Relaxed surfaces of CaMgS2 (P3m1)

Miller indices refer to the conventional cell with roughly a = 4.0 Å, c = 6.4 Å. A slab's termination, or an adsorbate's site, needn't be the most stable one. Unless it was free, the lattice is the bulk crystal's, which may come from another functional.

A (10-12) slab (6 Ca, 6 Mg and 12 S atoms), relaxed in r2SCAN with the first 10 atoms held:
24
Lattice="4.0271 0 0 0 9.6667 0 0 0 28.9357" pbc="T T F"
Ca 2.014 1.902 11.767
Mg 2.014 5.674 12.339
S 0 4.103 12.382
S 2.014 7.295 14.029
Ca 0 9.053 14.182
S 2.014 1.587 14.796
Mg 0 3.157 14.754
S 0 4.779 16.444
Ca 2.014 6.536 16.596
Mg 2.014 0.641 17.168
S 0 9.11 7.72
Mg 2.014 0.66 8.08
S 2.014 2.809 9.117
Ca 0 4.53 9.473
Mg 0 8.112 9.902
S 2.014 6.529 10.043
S 0 0.145 11.599
S 0 8.783 17.264
Ca 0 4.066 18.959
S 2.014 2.185 19.052
S 2.014 6.101 19.428
Mg 0 7.539 19.613
Ca 2.014 0.638 21.203
S 0 8.782 21.64

A (10-11) slab (10 Ca, 10 Mg and 20 S atoms), relaxed in r2SCAN with the first 16 atoms held:
40
Lattice="7.8109 0 0 -2.0762 7.7819 0 0 0 30.4842" pbc="T T F"
Mg 5.984 1.596 13.696
Mg 4.945 5.487 13.696
S 4.04 3.162 14.238
S 3.002 7.053 14.238
Ca 2.355 0.628 14.36
Ca 1.316 4.519 14.36
S 0.179 2.132 14.778
S -0.859 6.023 14.778
Mg 3.907 3.126 16.788
Mg 2.869 7.017 16.788
S 3.002 0.801 17.331
S 1.964 4.692 17.331
Ca 0.278 2.158 17.453
Ca -0.76 6.049 17.453
S 5.914 3.662 17.871
S 4.876 7.553 17.871
Mg 0.2 6.352 8.127
Ca 5.852 1.61 8.172
S -0.67 4.119 8.233
Ca 4.628 5.357 8.2
S -1.731 7.764 8.22
S 3.572 2.95 8.308
S 2.443 6.97 8.394
Mg 0.247 0.059 10.628
Mg -0.794 3.975 10.636
Ca 3.342 2.959 10.925
Ca 2.426 6.902 11.113
S 6.124 1.633 11.227
S 5.039 5.516 11.252
S 2.297 0.572 11.712
S 1.252 4.529 11.71
Mg 2.899 0.617 19.767
Mg 1.779 4.798 19.773
S -0.193 6.21 20.34
S 1.063 2.361 20.506
Ca 6.106 3.742 20.474
Ca 4.954 7.517 20.516
S 4.771 1.338 21.218
S 3.734 5.09 21.248
Mg 3.077 2.886 21.825

A (10-11) slab (15 Ca, 15 Mg and 30 S atoms), relaxed in r2SCAN with the first 24 atoms held:
60
Lattice="7.8109 0 0 -3.1143 11.6729 0 0 0 30.4842" pbc="T T F"
Mg 5.984 1.596 13.696
Mg 4.945 5.487 13.696
Mg 3.907 9.378 13.696
S 4.04 3.162 14.238
S 3.002 7.053 14.238
S 1.964 10.944 14.238
Ca 2.355 0.628 14.36
Ca 1.316 4.519 14.36
Ca 0.278 8.41 14.36
S 0.179 2.132 14.778
S -0.859 6.023 14.778
S -1.897 9.914 14.778
Mg 3.907 3.126 16.788
Mg 2.869 7.017 16.788
Mg 1.831 10.908 16.788
S 3.002 0.801 17.331
S 1.964 4.692 17.331
S 0.926 8.583 17.331
Ca 0.278 2.158 17.453
Ca -0.76 6.049 17.453
Ca -1.798 9.94 17.453
S 5.914 3.662 17.871
S 4.876 7.553 17.871
S 3.838 11.444 17.871
Ca 5.815 1.629 8.219
S -0.706 4.158 8.215
S -2.75 11.643 8.212
Ca 4.598 5.291 8.27
Mg 0.235 6.309 8.269
S -1.611 7.949 8.267
Ca 3.636 9.317 8.317
Mg -0.794 10.311 8.274
S 3.545 2.936 8.372
S 2.46 6.936 8.439
S 1.458 10.838 8.421
Mg 0.259 0.122 10.637
Mg -0.793 3.962 10.642
Mg -1.836 7.839 10.765
Ca 3.351 2.955 11.007
S 6.135 1.638 11.19
S 5.062 5.544 11.208
Ca 2.451 6.894 11.24
S 4.052 9.415 11.214
Ca 1.435 10.816 11.204
S 0.267 8.417 11.627
S 2.324 0.541 11.659
S 1.25 4.545 11.651
Mg 2.837 1.001 19.815
Mg 0.841 8.328 19.815
Mg 1.798 4.654 19.953
S 0.842 2.323 20.287
S -0.193 6.184 20.287
Ca 5.978 3.723 20.54
S -0.985 10.176 20.452
Ca 4.068 11.559 20.499
Ca 4.925 7.423 20.551
S 3.785 5.128 21.141
S 2.712 9.138 21.2
S 4.809 1.206 21.253
Mg 1.032 10.688 21.701
